Relaxed structures from a DFT study of Mo on Al's site in ScAl7N8 (Cm)

They can include metastable forms and reference structures, such as a clean host or a free molecule. Learned potentials proposed many of the starting structures, and made any amorphous part.

A periodic cell (Al27MoN32Sc4, charge +3), relaxed in r2SCAN:
64
Lattice="-5.0116 6.3218 5.4805 5.0116 6.3218 -5.4805 -5.0257 6.3218 -5.484" pbc="T T T"
Al 0.054 10.961 -8.271
N -0.646 9.48 -7.421
Al -2.504 9.395 -7.287
Mo -2.477 12.638 -7.31
N -0.585 12.646 -7.312
Al 0.014 6.323 -5.466
N 1.971 6.323 -5.465
Al -5 9.487 -5.466
N -3.048 9.478 -5.468
Sc -0.001 9.484 -5.487
N 2.065 9.491 -5.487
N -2.939 12.646 -5.51
Al -4.999 15.803 -5.465
N -3.046 15.811 -5.469
Al -2.468 7.874 -4.55
Al 2.571 7.921 -4.636
N -0.582 7.814 -4.496
N -5.612 7.992 -4.508
N -5.604 10.965 -4.49
Al -2.459 10.991 -4.485
N -0.605 11.158 -4.499
N -5.603 14.325 -4.491
Al -2.459 14.299 -4.483
N -5.613 17.298 -4.508
Al -4.954 8.008 -2.792
N -3.079 4.735 -2.728
Al -0.068 4.742 -2.74
N 1.949 4.763 -2.717
N -3.076 7.911 -2.727
Al -0.068 7.904 -2.74
N 1.953 7.879 -2.713
N -3.088 11.049 -2.721
Al -4.994 11.06 -2.73
Al 0.021 11.089 -2.729
Al -4.995 14.229 -2.73
N -3.089 14.24 -2.72
N -0.602 6.323 -1.929
N -5.656 9.487 -1.94
N -0.636 12.645 -1.941
Al -2.443 3.162 -1.824
N -0.52 3.164 -1.829
Al -2.512 6.322 -1.841
Al -2.44 9.485 -1.824
N -0.518 9.481 -1.829
Al -7.514 9.573 -1.808
Al -7.454 12.645 -1.838
N -5.544 12.644 -1.828
Al -2.512 12.644 -1.848
N -3.021 6.323 0.01
Sc -0.084 6.322 0.033
Sc -5.011 9.485 -0.005
N -2.946 9.476 -0.007
Sc -10.014 12.645 -0.024
N -7.952 12.644 -0.015
Al -4.938 6.322 0.118
Al -2.441 11.047 0.843
Al -2.46 4.718 0.949
Al -2.459 7.927 0.949
Al -7.48 11.094 0.931
N -5.617 7.81 0.981
N -5.594 11.154 0.985
N -3.085 4.761 2.745
N -3.086 7.885 2.745
Al -4.99 7.879 2.751

A periodic cell (Al27MoN32Sc4, charge +1, atomic moments summing to 1.8 μB), relaxed in r2SCAN:
64
Lattice="-5.0116 6.3218 5.4805 5.0116 6.3218 -5.4805 -5.0257 6.3218 -5.484" pbc="T T T"
Al 0.038 11.027 -8.228
N -0.637 9.485 -7.423
Al -2.507 9.423 -7.318
Mo -2.568 12.645 -7.338
N -0.496 12.644 -7.293
Al 0.021 6.323 -5.458
N 1.98 6.323 -5.461
Al -4.993 9.487 -5.46
N -3.04 9.49 -5.472
Sc -0.009 9.487 -5.488
N 2.06 9.501 -5.496
Al -4.993 15.802 -5.459
N -3.039 15.8 -5.472
N -2.964 12.645 -5.382
Al -2.48 7.883 -4.552
Al 2.563 7.941 -4.599
N -0.603 7.813 -4.509
N -5.604 7.998 -4.498
N -5.612 10.963 -4.488
Al -2.457 11.041 -4.493
N -0.585 11.154 -4.488
Al -2.457 14.248 -4.493
N -5.612 14.327 -4.488
N -5.604 17.291 -4.499
N 1.899 4.648 -2.793
Al -0.025 4.721 -2.758
Al -0.024 7.924 -2.758
N 1.899 7.997 -2.793
N -3.065 4.736 -2.732
Al -4.973 7.94 -2.748
N -3.065 7.91 -2.731
Al -4.99 11.048 -2.732
N -3.085 11.044 -2.709
Al 0.028 11.089 -2.728
Al -4.99 14.241 -2.731
N -3.085 14.246 -2.71
N -0.555 6.323 -1.943
N -5.648 9.483 -1.943
N -0.637 12.645 -1.937
Al -2.444 3.166 -1.825
N -0.531 3.153 -1.822
Al -2.485 6.323 -1.844
Al -7.518 9.545 -1.838
Al -2.443 9.48 -1.826
N -0.531 9.492 -1.822
Al -7.452 12.644 -1.829
N -5.538 12.645 -1.826
Al -2.516 12.645 -1.843
N -3.015 6.323 0.007
Sc -0.038 6.323 0.038
Sc -5.02 9.481 -0.007
N -2.951 9.466 -0.016
N -7.972 12.645 -0.013
Al -4.966 6.323 0.055
Al -2.465 4.73 0.944
Al -2.466 7.916 0.944
Al -2.449 11.026 0.882
Al -7.492 11.084 0.928
N -5.596 7.813 0.993
N -5.615 11.154 0.971
N -3.078 4.775 2.751
Al -4.983 7.878 2.752
N -3.078 7.871 2.751
Sc -5.013 6.323 5.474

A periodic cell (Al27MoN32Sc4, charge -1), relaxed in r2SCAN:
64
Lattice="-5.0116 6.3218 5.4805 5.0116 6.3218 -5.4805 -5.0257 6.3218 -5.484" pbc="T T T"
Al -0.003 11.074 -8.197
N -0.611 9.478 -7.422
Al -2.483 9.44 -7.336
Mo -2.952 12.645 -7.274
N -0.542 12.644 -7.278
Sc -5.019 6.323 -5.485
N 2.003 6.323 -5.457
Al -4.964 9.504 -5.461
N -3.012 9.493 -5.473
Sc 0.012 9.482 -5.486
N 2.08 9.512 -5.505
Sc -4.955 12.644 -5.514
Al -4.964 15.785 -5.461
N -3.012 15.796 -5.473
Al 0.04 6.323 -5.449
N -2.899 12.645 -5.228
Al 2.59 7.956 -4.584
N -0.605 7.813 -4.52
Al -2.475 7.887 -4.549
N -5.573 8.003 -4.505
N -5.594 10.962 -4.494
Al -2.42 11.05 -4.476
N -0.539 11.14 -4.472
Al -2.419 14.24 -4.476
N -5.593 14.327 -4.494
N -5.573 17.286 -4.505
N 1.888 4.552 -2.863
N 1.888 8.093 -2.863
Al 0.021 4.715 -2.759
Al 0.021 7.93 -2.759
N -3.078 4.734 -2.739
Al -5.014 7.893 -2.716
N -3.078 7.912 -2.739
Al -4.966 11.045 -2.75
N -3.063 11.033 -2.688
Al 0.057 11.084 -2.72
Al -4.966 14.245 -2.749
N -3.063 14.256 -2.688
N -0.578 6.322 -2.017
Al -2.478 6.323 -1.857
Al -7.494 9.527 -1.856
N -5.623 9.49 -1.942
N -0.619 12.645 -1.936
N -0.528 3.146 -1.816
Al -2.434 3.182 -1.827
Al -2.433 9.464 -1.826
N -0.527 9.499 -1.816
Al -7.427 12.644 -1.825
N -5.513 12.645 -1.827
Al -2.5 12.645 -1.84
Al -5.003 6.323 0.017
N -3.01 6.323 0.003
Sc -4.999 9.486 -0.006
N -2.932 9.455 -0.024
N -7.964 12.645 -0.014
Al -2.44 4.742 0.938
Al -2.44 7.904 0.938
Al -2.421 11.012 0.896
Al -7.486 11.081 0.931
N -5.551 7.828 1.009
N -5.617 11.155 0.96
N -3.051 4.787 2.758
Al -4.955 7.883 2.761
N -3.05 7.859 2.758

A periodic cell (Al27MoN32Sc4, charge -3), relaxed in r2SCAN:
64
Lattice="-5.0116 6.3218 5.4805 5.0116 6.3218 -5.4805 -5.0257 6.3218 -5.484" pbc="T T T"
Al 0.008 11.009 -8.227
N -0.603 9.448 -7.395
Mo -2.937 12.644 -7.365
Al -2.475 9.439 -7.333
N -0.068 12.644 -7.285
Sc -5.001 6.323 -5.477
N -2.935 6.323 -5.479
N 2.028 6.323 -5.475
Al -4.948 9.527 -5.485
N -2.996 9.489 -5.481
N 2.088 9.526 -5.519
Al -4.947 15.762 -5.485
N -2.996 15.8 -5.481
Al 0.065 6.323 -5.419
Sc 0.02 9.471 -5.448
N -2.948 12.645 -5.304
Al 2.599 7.968 -4.596
N -0.571 7.801 -4.491
Al -2.439 7.892 -4.524
N -5.569 8.016 -4.534
N -5.58 10.963 -4.484
Al -2.454 11.075 -4.51
N -0.571 11.143 -4.462
Al -2.454 14.215 -4.51
N -5.58 14.326 -4.485
N -5.569 17.274 -4.534
N 1.962 4.517 -2.886
N 1.962 8.128 -2.886
N -3.132 4.617 -2.802
N -3.132 8.029 -2.801
Al 0.048 4.953 -2.659
Al 0.047 7.692 -2.659
Al -5.003 7.958 -2.746
Al -4.947 11.059 -2.75
N -3.045 11.053 -2.696
Al 0.062 11.055 -2.715
Al -4.947 14.23 -2.75
N -3.045 14.237 -2.696
N -1.109 6.322 -1.971
Al -7.486 9.528 -1.852
N -5.614 9.52 -1.915
N -0.591 12.644 -1.935
Al -2.404 3.191 -1.847
N -0.506 3.17 -1.825
Al -2.912 6.323 -1.839
Al -2.403 9.455 -1.848
N -0.506 9.475 -1.825
Al -7.418 12.644 -1.812
N -5.503 12.645 -1.813
Al -2.473 12.645 -1.849
Sc -0.067 6.323 -0.196
N -2.923 9.442 -0.039
Sc -4.992 9.496 0.033
Al -4.978 6.323 0.074
N -3.06 6.323 0.142
Al -2.413 10.999 0.884
Al -2.426 4.745 0.956
N -5.583 7.825 1.018
Al -2.426 7.901 0.956
Al -7.451 11.075 0.957
N -5.583 11.167 0.989
N -3.043 4.787 2.779
Al -4.95 7.912 2.765
N -3.044 7.858 2.778

A periodic cell (Al27MoN32Sc4, charge -3, atomic moments summing to 1.6 μB), relaxed in r2SCAN:
64
Lattice="-5.0116 6.3218 5.4805 5.0116 6.3218 -5.4805 -5.0257 6.3218 -5.484" pbc="T T T"
Al 0.014 11.025 -8.231
N -0.618 9.468 -7.41
Al -2.496 9.498 -7.349
N -0.068 12.645 -7.281
Mo -2.865 12.645 -7.119
Al -4.944 9.52 -5.476
N -2.995 9.475 -5.477
Sc 0.016 9.477 -5.468
N 2.081 9.525 -5.528
Al -4.944 15.77 -5.476
N -2.995 15.814 -5.477
Al 0.059 6.323 -5.449
N -2.997 12.645 -5.133
Al 2.581 7.946 -4.609
N -0.564 7.801 -4.503
Al -2.432 7.886 -4.538
N -5.578 8.004 -4.535
N -5.593 10.944 -4.48
Al -2.449 11.051 -4.488
N -0.556 11.142 -4.465
Al -2.449 14.238 -4.489
N -5.593 14.345 -4.48
N -5.578 17.285 -4.535
N 1.917 4.56 -2.931
N 1.916 8.085 -2.931
N -3.111 4.638 -2.802
Al -4.998 7.943 -2.75
N -3.111 8.008 -2.802
Al -4.957 11.048 -2.753
Al -4.957 14.241 -2.753
Al 0.051 4.854 -2.663
Al 0.051 7.791 -2.663
N -3.055 11.026 -2.681
Al 0.064 11.063 -2.718
N -3.055 14.263 -2.681
N -0.99 6.323 -2.042
Al -2.829 6.323 -1.862
Al -7.508 9.469 -1.869
N -5.63 9.499 -1.93
Al -2.487 12.645 -1.872
N -0.601 12.645 -1.944
Al -2.412 3.193 -1.842
N -0.511 3.157 -1.82
Al -2.412 9.452 -1.842
N -0.511 9.488 -1.82
Al -7.424 12.645 -1.822
N -5.511 12.645 -1.827
Sc -0.106 6.323 -0.159
N -2.93 9.443 -0.047
Sc -4.995 9.491 0.012
Sc -10.014 12.645 -0.009
N -7.945 12.645 -0.007
N -2.999 12.645 -0.028
Al -4.951 6.323 0.066
N -3.009 6.323 0.111
Al -2.43 11.021 0.871
Al -7.444 11.082 0.943
Al -2.431 4.727 0.962
N -5.568 7.825 1.015
Al -2.431 7.918 0.962
N -5.576 11.167 0.978
N -3.047 4.775 2.781
Al -4.947 7.904 2.762
N -3.047 7.871 2.78

A periodic cell (Al27MoN32Sc4, charge -2, atomic moments summing to 0.8 μB), relaxed in r2SCAN:
64
Lattice="-5.0116 6.3218 5.4805 5.0116 6.3218 -5.4805 -5.0257 6.3218 -5.484" pbc="T T T"
Al -0.01 11.081 -8.195
N -0.613 9.485 -7.411
Al -2.492 9.473 -7.347
N -0.497 12.645 -7.262
Mo -2.959 12.644 -7.199
Al -4.962 9.506 -5.465
N -3.013 9.477 -5.471
Sc 0.024 9.476 -5.478
N 2.088 9.521 -5.525
Sc -4.995 12.645 -5.476
Al -4.962 15.784 -5.465
N -3.013 15.812 -5.471
Al 0.047 6.323 -5.449
N -2.949 12.645 -5.129
Al -2.472 7.879 -4.551
Al 2.585 7.946 -4.596
N -0.608 7.805 -4.522
N -5.571 7.998 -4.512
N -5.603 10.937 -4.474
Al -2.43 11.049 -4.482
N -0.539 11.135 -4.473
Al -2.43 14.24 -4.482
N -5.604 14.353 -4.474
N -5.571 17.292 -4.512
N 1.881 4.508 -2.933
N 1.881 8.137 -2.933
Al 0.052 4.73 -2.757
Al 0.052 7.916 -2.757
N -3.079 4.741 -2.746
Al -5.022 7.887 -2.714
N -3.079 7.905 -2.746
Al -4.962 11.034 -2.742
N -3.061 11.009 -2.685
Al 0.062 11.078 -2.723
Al -4.962 14.255 -2.742
N -3.061 14.28 -2.685
N -0.584 6.323 -2.004
N -0.62 12.645 -1.95
Al -2.478 6.323 -1.851
Al -7.504 9.495 -1.866
N -5.624 9.483 -1.931
Al -2.504 12.645 -1.873
N -0.524 3.148 -1.821
Al -2.426 3.197 -1.833
Al -2.427 9.449 -1.833
N -0.525 9.497 -1.821
Al -7.424 12.645 -1.829
N -5.509 12.645 -1.829
Al -4.996 6.323 0.023
N -3 6.323 0.019
N -2.924 9.447 -0.044
Sc -4.988 9.491 0.002
N -7.971 12.645 -0.022
N -3.008 12.645 -0.017
Al -2.441 4.731 0.947
Al -2.442 7.914 0.947
Al -2.427 11.021 0.884
Al -7.484 11.089 0.93
N -5.551 7.832 1.008
N -5.62 11.162 0.958
N -3.048 4.788 2.769
Al -4.949 7.889 2.757
N -3.048 7.858 2.769
Sc -5.011 6.323 5.469

A periodic cell (Al27MoN32Sc4, charge -2, atomic moments summing to 2.4 μB), relaxed in r2SCAN:
64
Lattice="-5.0116 6.3218 5.4805 5.0116 6.3218 -5.4805 -5.0257 6.3218 -5.484" pbc="T T T"
Al 0.017 11.052 -8.196
N -0.619 9.477 -7.403
Al -2.508 9.478 -7.323
N -0.363 12.637 -7.256
Mo -2.613 12.881 -7.309
Al 0.037 6.321 -5.462
Al -4.979 9.501 -5.465
N -3.034 9.468 -5.461
Sc 0.046 9.457 -5.47
N 2.111 9.521 -5.544
Sc -4.941 12.682 -5.543
Al -4.978 15.792 -5.453
N -3.041 15.834 -5.45
N -2.931 12.574 -5.181
Al 2.578 7.937 -4.606
N -0.631 7.794 -4.526
Al -2.488 7.88 -4.55
N -5.576 8 -4.509
N -5.577 10.981 -4.513
Al -2.427 11.016 -4.474
N -0.532 11.111 -4.467
Al -2.435 14.205 -4.546
N -5.595 14.319 -4.489
N -5.604 17.283 -4.485
N 1.801 8.189 -2.981
N 1.85 4.562 -2.822
N -3.077 4.719 -2.752
Al 0.013 4.732 -2.769
Al -4.966 11.052 -2.761
Al -4.994 7.908 -2.72
N -3.072 7.924 -2.736
Al -0.019 7.901 -2.746
N -3.066 11.007 -2.679
Al 0.073 11.064 -2.715
Al -4.964 14.247 -2.744
N -3.063 14.259 -2.713
N -0.669 6.295 -2.001
N -5.623 9.5 -1.955
Al -2.423 3.174 -1.855
Al -2.503 12.637 -1.877
N -0.616 12.634 -1.942
N -0.525 3.144 -1.827
Al -2.551 6.313 -1.837
Al -7.516 9.467 -1.843
Al -2.439 9.466 -1.804
N -0.543 9.495 -1.804
Al -7.434 12.643 -1.824
N -5.518 12.647 -1.831
N -3.003 6.322 0.046
Sc -5.005 9.471 -0.014
N -2.938 9.458 -0.005
N -7.985 12.641 -0.012
N -3.023 12.645 -0.022
Sc -0.014 12.631 0.004
Al -4.971 6.308 0.052
Al -2.424 4.731 0.947
Al -7.485 11.086 0.932
N -5.615 11.151 0.943
N -5.553 7.814 1.012
Al -2.443 7.908 0.958
Al -2.465 11.046 0.959
N -3.038 4.786 2.774
Al -4.952 7.881 2.762
N -3.048 7.864 2.777

A periodic cell (Al27MoN32Sc4, charge -2, atomic moments summing to 3.9 μB), relaxed in r2SCAN:
64
Lattice="-5.0116 6.3218 5.4805 5.0116 6.3218 -5.4805 -5.0257 6.3218 -5.484" pbc="T T T"
Al 0.043 11.031 -8.212
N -0.622 9.471 -7.417
Al -2.511 9.486 -7.33
N -0.221 12.622 -7.267
Mo -2.494 12.846 -7.252
Al 0.036 6.319 -5.474
Sc 4.992 6.314 -5.463
Al -4.979 9.497 -5.466
N -3.034 9.477 -5.466
Sc 0.026 9.471 -5.481
N 2.09 9.525 -5.533
Al -4.984 15.796 -5.456
N -3.043 15.82 -5.46
N -2.992 12.593 -5.149
Al -2.485 7.883 -4.556
Al 2.565 7.942 -4.591
N -0.626 7.796 -4.543
N -5.587 8.009 -4.507
N -5.585 10.976 -4.505
Al -2.44 11.025 -4.472
N -0.549 11.126 -4.464
Al -2.443 14.214 -4.528
N -5.59 14.315 -4.497
N -5.607 17.278 -4.49
N 1.79 8.195 -2.968
N 1.844 4.561 -2.84
N -3.062 4.697 -2.767
Al 0.008 4.754 -2.765
N -3.069 7.941 -2.753
Al -0.016 7.885 -2.762
Al -4.962 11.051 -2.754
Al -4.984 7.916 -2.729
N -3.064 11.018 -2.67
Al 0.064 11.065 -2.711
Al -4.963 14.243 -2.748
N -3.061 14.256 -2.7
N -0.722 6.309 -2.009
N -5.623 9.502 -1.954
Al -2.593 6.314 -1.85
Al -2.496 12.641 -1.861
N -0.611 12.637 -1.93
N -0.523 3.148 -1.821
Al -2.421 3.174 -1.846
Al -7.515 9.47 -1.849
Al -2.436 9.462 -1.81
N -0.539 9.489 -1.805
Al -7.438 12.642 -1.825
N -5.522 12.646 -1.84
Sc 0.041 6.334 -0.074
Sc -5.011 9.469 -0.012
N -2.943 9.455 -0.009
N -7.987 12.641 -0.014
N -3.025 12.645 -0.012
Al -4.94 6.309 0.066
N -2.992 6.323 0.051
Al -2.468 11.042 0.949
Al -7.484 11.08 0.921
N -5.615 11.155 0.938
Al -2.432 4.731 0.952
N -5.561 7.809 1.017
Al -2.439 7.912 0.959
N -3.046 4.782 2.77
Al -4.951 7.884 2.766
N -3.049 7.864 2.774

A periodic cell (Al27MoN32Sc4, atomic moments summing to 0.9 μB), relaxed in r2SCAN:
64
Lattice="-5.0116 6.3218 5.4805 5.0116 6.3218 -5.4805 -5.0257 6.3218 -5.484" pbc="T T T"
Al 0.009 11.063 -8.209
N -0.624 9.48 -7.431
Mo -2.798 12.648 -7.367
Al -2.493 9.423 -7.324
N -0.55 12.645 -7.284
Al 0.026 6.324 -5.46
N 1.988 6.323 -5.45
Al -4.983 9.498 -5.459
N -3.028 9.495 -5.474
Sc 0.006 9.487 -5.496
N 2.074 9.51 -5.499
Sc -4.942 12.645 -5.498
Al -4.983 15.793 -5.46
N -3.029 15.799 -5.472
N -2.883 12.645 -5.293
Al -2.484 7.888 -4.554
Al 2.578 7.952 -4.592
N -0.61 7.817 -4.527
N -5.591 8.004 -4.501
N -5.596 10.98 -4.505
Al -2.426 11.051 -4.482
N -0.55 11.139 -4.477
Al -2.426 14.24 -4.484
N -5.597 14.312 -4.507
N -5.592 17.287 -4.501
N 1.88 4.587 -2.821
Al -0.022 4.705 -2.775
Al -0.024 7.942 -2.776
N 1.879 8.061 -2.824
Al -4.976 11.049 -2.751
Al -4.976 14.243 -2.752
N -3.072 4.738 -2.733
Al -5.004 7.906 -2.728
N -3.073 7.909 -2.735
N -3.073 11.042 -2.697
Al 0.047 11.089 -2.723
N -3.073 14.251 -2.699
N -0.546 6.324 -1.994
N -5.636 9.49 -1.95
N -0.627 12.646 -1.935
N -0.533 3.148 -1.819
Al -2.442 3.172 -1.826
Al -2.476 6.325 -1.849
Al -7.504 9.544 -1.841
Al -2.444 9.475 -1.827
N -0.534 9.499 -1.82
Al -7.437 12.644 -1.83
N -5.523 12.646 -1.832
Al -2.507 12.647 -1.839
Al -5.006 6.324 0.03
N -3.025 6.323 -0.003
Sc -5.006 9.482 -0.015
N -2.938 9.461 -0.019
N -7.972 12.647 -0.017
Al -2.45 4.748 0.934
Al -2.452 7.9 0.933
Al -2.435 11.017 0.891
Al -7.496 11.084 0.928
N -5.562 7.829 1.004
N -5.621 11.153 0.955
N -3.059 4.781 2.753
Al -4.964 7.88 2.757
N -3.059 7.862 2.753
Sc -5.012 6.323 5.478

A periodic cell (Al27MoN32Sc4, atomic moments summing to 2.5 μB), relaxed in r2SCAN:
64
Lattice="-5.0116 6.3218 5.4805 5.0116 6.3218 -5.4805 -5.0257 6.3218 -5.484" pbc="T T T"
Al 0.05 11.033 -8.229
Mo -2.488 12.646 -7.455
N -0.636 9.489 -7.424
Al -2.515 9.428 -7.323
N -0.414 12.645 -7.278
Al 0.023 6.324 -5.467
Sc 5 6.324 -5.483
Al -4.988 9.493 -5.463
N -3.037 9.491 -5.472
Sc 0.005 9.486 -5.488
N 2.073 9.496 -5.496
Sc -5.013 12.645 -5.463
Al -4.988 15.799 -5.463
N -3.037 15.8 -5.473
N -2.959 12.646 -5.342
Al -2.481 7.888 -4.557
Al 2.566 7.913 -4.563
N -0.61 7.812 -4.52
N -5.588 8.007 -4.501
N -5.604 10.969 -4.493
Al -2.459 11.063 -4.5
N -0.575 11.15 -4.485
Al -2.459 14.229 -4.501
N -5.604 14.322 -4.493
N -5.588 17.284 -4.501
N 1.862 4.582 -2.822
Al -0.023 4.721 -2.764
Al -0.022 7.927 -2.764
N 1.862 8.065 -2.822
N -3.054 4.73 -2.735
Al -4.961 7.935 -2.748
N -3.053 7.917 -2.735
Al -4.985 11.047 -2.738
N -3.082 11.037 -2.705
Al 0.032 11.089 -2.728
Al -4.985 14.245 -2.738
N -3.083 14.255 -2.705
N -0.569 6.324 -1.954
N -5.647 9.481 -1.944
Al -2.519 12.646 -1.851
N -0.636 12.646 -1.939
N -0.533 3.149 -1.821
Al -2.439 3.164 -1.822
Al -2.486 6.323 -1.844
Al -7.526 9.542 -1.842
Al -2.438 9.484 -1.822
N -0.532 9.499 -1.821
Al -7.452 12.646 -1.83
N -5.54 12.646 -1.834
N -3.007 6.324 0.013
Sc -5.006 9.483 -0.007
N -2.938 9.473 -0.015
N -7.98 12.646 -0.014
N -3.043 12.646 -0.008
Al -4.955 6.324 0.062
Al -2.455 4.728 0.942
Al -2.455 7.919 0.942
Al -7.493 11.081 0.923
Al -2.446 11.056 0.917
N -5.586 7.819 0.996
N -5.621 11.158 0.96
N -3.074 4.784 2.751
Al -4.98 7.881 2.753
N -3.074 7.863 2.751

A periodic cell (Al27MoN32Sc4, charge +2, atomic moments summing to 0.9 μB), relaxed in r2SCAN:
64
Lattice="-5.0116 6.3218 5.4805 5.0116 6.3218 -5.4805 -5.0257 6.3218 -5.484" pbc="T T T"
Al 0.048 10.997 -8.243
N -0.648 9.485 -7.424
Al -2.514 9.421 -7.308
Mo -2.497 12.645 -7.311
N -0.524 12.645 -7.292
Al 0.02 6.323 -5.461
N 1.977 6.323 -5.473
Al -4.998 9.485 -5.463
N -3.045 9.484 -5.473
Sc -0.006 9.483 -5.488
N 2.063 9.494 -5.49
N -2.923 12.645 -5.46
Al -4.997 15.805 -5.462
N -3.045 15.805 -5.473
Al -2.474 7.878 -4.551
Al 2.567 7.926 -4.614
N -0.593 7.813 -4.5
N -5.606 7.994 -4.5
N -5.606 10.966 -4.492
Al -2.458 11.008 -4.49
N -0.596 11.156 -4.494
N -5.606 14.323 -4.491
Al -2.458 14.281 -4.49
N -5.606 17.296 -4.499
N 1.914 4.728 -2.768
N 1.914 7.917 -2.768
Al -4.963 7.97 -2.763
N -3.071 4.735 -2.729
Al -0.045 4.737 -2.743
N -3.07 7.911 -2.729
Al -0.045 7.909 -2.743
N -3.09 11.045 -2.719
Al -4.996 11.053 -2.73
Al 0.023 11.088 -2.729
Al -4.997 14.236 -2.729
N -3.09 14.245 -2.719
N -0.59 6.323 -1.925
N -5.659 9.483 -1.943
Al -2.514 12.645 -1.85
N -0.636 12.645 -1.941
Al -2.442 3.164 -1.824
N -0.527 3.157 -1.825
Al -2.502 6.323 -1.839
Al -7.525 9.546 -1.828
Al -2.442 9.482 -1.824
N -0.526 9.488 -1.825
Al -7.455 12.644 -1.834
N -5.542 12.645 -1.827
N -3.017 6.323 0.014
Sc -0.055 6.323 0.034
Sc -5.017 9.484 -0.008
N -2.948 9.474 -0.01
N -7.963 12.645 -0.014
Al -4.944 6.323 0.089
Al -2.462 4.722 0.946
Al -2.462 7.924 0.946
Al -2.445 11.042 0.866
Al -7.486 11.089 0.929
N -5.607 7.812 0.987
N -5.604 11.154 0.981
N -3.083 4.763 2.747
N -3.083 7.882 2.747
Al -4.988 7.88 2.752
Sc -5.003 6.323 5.467

A periodic cell (Al27MoN32Sc4, charge +3), relaxed in r2SCAN:
64
Lattice="-5.0116 6.3218 5.4805 5.0116 6.3218 -5.4805 -5.0257 6.3218 -5.484" pbc="T T T"
Al 0.02 11.064 -8.208
N -0.632 9.493 -7.412
Al -2.517 9.472 -7.321
Al -2.435 12.642 -7.299
N -0.527 12.642 -7.3
Mo -0.016 6.318 -5.471
N 1.88 6.32 -5.465
Al -4.995 9.478 -5.468
N -3.029 9.478 -5.466
Sc -0.014 9.543 -5.491
N 2.046 9.479 -5.484
N -2.975 12.642 -5.492
Al -4.995 15.807 -5.466
N -3.028 15.806 -5.466
Al -2.476 11.087 -4.552
Al -2.476 14.196 -4.552
N -0.581 7.777 -4.481
Al -2.56 7.912 -4.525
N -5.597 7.974 -4.505
Al 2.582 7.992 -4.493
N -5.616 10.957 -4.505
N -0.595 11.166 -4.487
N -5.616 14.327 -4.505
N -5.598 17.311 -4.505
Al -4.964 10.964 -2.788
Al -4.965 14.321 -2.789
N -3.077 4.725 -2.728
N 1.941 4.75 -2.725
Al -4.991 7.898 -2.727
N -3.077 7.916 -2.728
N 1.942 7.892 -2.724
N -3.083 11.046 -2.73
Al 0.025 11.079 -2.734
N -3.084 14.238 -2.73
Al 0.062 4.747 -2.641
Al 0.062 7.894 -2.643
N -0.629 6.321 -1.959
N -5.642 9.469 -1.932
Al -7.529 12.642 -1.867
Al -2.488 12.642 -1.932
N -0.631 12.642 -1.914
Al -2.441 3.16 -1.826
N -0.526 3.155 -1.829
Al -2.519 6.321 -1.839
Al -7.528 9.491 -1.84
Al -2.44 9.481 -1.826
N -0.525 9.485 -1.828
N -5.551 12.643 -1.835
Al -4.978 6.32 0.025
N -3.028 6.32 0.01
Sc -0.019 6.319 0.004
Sc -5.025 9.42 -0.011
N -2.966 9.482 -0.004
Sc -9.982 12.642 -0.011
N -7.877 12.642 -0.005
Al -2.473 4.737 0.938
Al -2.473 7.904 0.938
N -5.606 7.797 0.993
Al -2.43 10.971 0.986
Al -7.573 11.05 0.956
N -5.593 11.184 1
Al -4.987 7.882 2.747
N -3.074 4.753 2.755
N -3.074 7.887 2.755

A periodic cell (Al27MoN32Sc4, charge +1, atomic moments summing to 1.8 μB), relaxed in r2SCAN:
64
Lattice="-5.0116 6.3218 5.4805 5.0116 6.3218 -5.4805 -5.0257 6.3218 -5.484" pbc="T T T"
Al 0.004 11.056 -8.211
N -0.635 9.477 -7.421
Al -2.519 9.476 -7.326
Al -2.444 12.642 -7.3
N -0.534 12.642 -7.294
Mo -0.231 6.319 -5.471
N 1.945 6.32 -5.469
Al -5.007 9.464 -5.464
N -3.052 9.487 -5.471
Sc 0.014 9.534 -5.491
N 2.071 9.473 -5.478
N -2.974 12.642 -5.486
Al -5.007 15.82 -5.464
N -3.052 15.798 -5.471
Al 2.549 7.898 -4.541
N -5.591 7.952 -4.509
Al -2.508 7.952 -4.499
N -5.613 10.947 -4.517
Al -2.476 11.086 -4.546
N -0.595 11.168 -4.491
Al -2.476 14.198 -4.546
N -5.613 14.337 -4.517
N -5.591 17.333 -4.509
N -0.619 7.919 -4.41
Al -4.963 11.003 -2.788
Al -4.963 14.282 -2.788
N -3.099 4.723 -2.71
Al 0.063 4.736 -2.667
N 1.953 4.753 -2.72
Al -5.008 7.906 -2.73
N -3.099 7.917 -2.71
Al 0.063 7.904 -2.667
N 1.953 7.888 -2.72
N -3.07 11.044 -2.732
Al 0.011 11.081 -2.732
N -3.07 14.24 -2.732
N -5.565 12.642 -1.998
N -0.623 6.32 -1.945
N -5.646 9.485 -1.941
Al -7.474 12.642 -1.913
N -0.622 12.642 -1.901
N -0.527 3.147 -1.815
Al -2.438 3.154 -1.82
Al -2.514 6.32 -1.838
Al -7.53 9.486 -1.845
Al -2.438 9.486 -1.821
N -0.527 9.493 -1.815
Al -2.519 12.642 -1.834
Al -4.978 6.32 0.027
N -3.026 6.32 0.017
Sc -0.019 6.32 0.007
Sc -4.998 9.429 -0.011
N -2.94 9.489 0.002
Sc -9.914 12.642 -0.015
N -7.761 12.642 -0.006
Al -2.464 4.72 0.94
Al -2.464 7.92 0.94
Al -2.463 11.064 0.939
N -5.606 7.794 0.989
Al -7.519 11.01 0.981
N -5.63 11.042 1.071
N -3.091 4.746 2.749
Al -5 7.881 2.749
N -3.091 7.894 2.749
